Relaxed structures: P63/mmc Zr2N2S(0001) on P63mc ZnO(10-10)

3 cells of Zr2N2S(0001) on 2 of ZnO(10-10), with [01-10] along [1-21-3]; the film is strained by +3.3% and −4.0% in the plane and +0.4% along its normal. The learned potential PET-MAD placed the film on the substrate, for up to three pairs of terminations. DFT then relaxed up to 6 Å on each side of the interface, with the rest of the substrate held and the rest of the film rigid, and the same atoms of each slab alone.

The strained slab of P63/mmc Zr2N2S(0001) alone (24 N, 12 S and 24 Zr atoms), relaxed in r2SCAN+rVV10:
60
Lattice="3.232 5.2019 0 -3.232 5.2019 0 0 0 38.4" pbc="T T F"
N 0.806 1.603 7.127
N 0.806 5.071 7.127
N 0.806 8.539 7.127
Zr 1.901 3.337 7.651
Zr -1.331 5.071 7.651
Zr 1.901 6.805 7.651
S -0.267 3.337 9.533
S 2.965 5.071 9.533
S -0.267 6.805 9.533
Zr 1.932 3.337 11.433
Zr -1.3 5.071 11.433
Zr 1.932 6.805 11.433
N 0.808 1.603 11.88
N 0.808 5.071 11.88
N 0.808 8.539 11.88
N 1.978 3.336 13.619
N -1.254 5.07 13.619
N 1.978 6.804 13.619
Zr 0.849 1.604 14.067
Zr 0.849 5.072 14.067
Zr 0.849 8.54 14.067
S -0.176 3.335 15.973
S 3.056 5.069 15.973
S -0.176 6.803 15.973
Zr 0.848 1.601 17.878
Zr 0.848 5.069 17.878
Zr 0.848 8.537 17.878
N 1.979 3.335 18.325
N -1.254 5.069 18.325
N 1.979 6.803 18.325
N 0.81 1.602 20.068
N 0.81 5.069 20.068
N 0.81 8.537 20.068
Zr 1.94 3.335 20.517
Zr -1.292 5.069 20.517
Zr 1.94 6.803 20.517
S -0.266 3.336 22.421
S 2.966 5.07 22.421
S -0.266 6.804 22.421
Zr 1.94 3.336 24.324
Zr -1.292 5.07 24.324
Zr 1.94 6.804 24.324
N 0.81 1.603 24.773
N 0.81 5.071 24.773
N 0.81 8.539 24.773
N 1.978 3.336 26.515
N -1.254 5.07 26.515
N 1.978 6.804 26.515
Zr 0.849 1.605 26.953
Zr 0.849 5.073 26.953
Zr 0.849 8.541 26.953
S -0.18 3.336 28.857
S 3.052 5.069 28.857
S -0.18 6.803 28.857
Zr 0.861 1.605 30.734
Zr 0.861 5.073 30.734
Zr 0.861 8.541 30.734
N 1.966 3.339 31.275
N -1.266 5.073 31.275
N 1.966 6.807 31.275
